Relaxed structures from a DFT study of these cases:
- bulk wurtzite Zn0.67Mg0.33O; ordered alloy with zigzag chains of the rarer cation, stress-free
- bulk rock-salt TaN; stress-free
- a shorted capacitor of wurtzite Zn0.67Mg0.33O (0001) between Ta-ended TaN(111) electrodes; 8 cation planes thick, ordered alloy with zigzag chains of the rarer cation, rock-salt TaN strained to fit the film, single domain

They can include metastable forms, forms that only their symmetry keeps from distorting, and reference structures, such as a clean host or a free molecule. Many lattices were held, and may come from another functional. Learned potentials proposed many of the starting structures, and made any amorphous part.

A periodic stack of film and electrode (8 Mg, 9 N, 24 O, 12 Ta and 16 Zn atoms), relaxed in r2SCAN+rVV10 with its third lattice vector free:
69
Lattice="5.6074 0 0 -2.8037 4.8578 0 -1.6176 -0.1785 30.0373" pbc="T T T"
Mg -2.8 4.847 0.135
O 2.882 1.599 1.913
O 0.034 3.204 1.914
O -2.74 4.835 2.054
Zn 1.896 3.172 2.534
Mg -0.836 4.842 2.542
Zn -0.893 1.625 2.608
O 1.915 3.195 4.524
O -0.876 4.824 4.524
O -0.884 1.587 4.573
Mg -2.753 4.812 5.106
Zn 2.848 1.589 5.156
Zn 0.056 3.208 5.155
O 2.868 1.575 7.14
O 0.07 3.196 7.14
O -2.732 4.808 7.08
Mg 1.926 -0.045 7.701
Zn -0.858 1.559 7.72
Zn 1.946 3.207 7.738
O 1.894 -0.047 9.66
O -0.862 1.547 9.718
O 1.943 3.214 9.733
Zn 2.854 1.548 10.266
Zn 0.043 3.209 10.26
Mg 0.078 -0.044 10.375
O 2.834 1.515 12.249
O 0.027 3.237 12.241
O 0.112 -0.042 12.376
Zn -0.9 1.618 12.798
Zn 1.907 3.147 12.78
Mg 1.979 -0.057 13.046
O 1.813 3.152 14.731
O -0.999 1.632 14.76
O 1.884 -0.06 15.102
Mg -0.127 -0.034 15.237
Zn 2.859 1.705 15.645
Zn 0.049 3.035 15.653
O -0.208 -0.03 17.194
Mg 1.734 -0.054 17.413
Zn 1.814 3.004 17.514
Zn -0.932 1.692 17.954
O 1.891 0.021 19.375
O 1.875 3.275 19.457
Ta 3.017 1.668 20.319
Ta -0.125 3.035 20.261
Ta -0.022 0.137 20.428
N 3.605 -0.053 21.411
N 1.086 1.8 21.534
N -1.811 3.252 21.573
Ta 1.83 0.108 22.62
Ta 1.929 3.511 22.68
Ta -0.854 1.543 22.761
N 2.787 1.747 23.778
N 0.106 3.235 23.936
N 0.247 -0.017 24.068
Ta 3.833 0.175 25.119
Ta -1.776 3.082 25.243
Ta 1.213 1.614 25.278
N 1.903 3.435 26.222
N -0.763 4.678 26.347
N -0.615 1.527 26.416
Ta 2.93 1.714 27.435
Ta 0.25 -0.16 27.649
Ta 0.221 3.118 27.65
O 3.88 0.041 28.25
O 0.364 -0.112 29.633
O 0.159 2.993 29.62
Zn 1.553 1.513 29.942
Zn -1.84 2.792 29.953
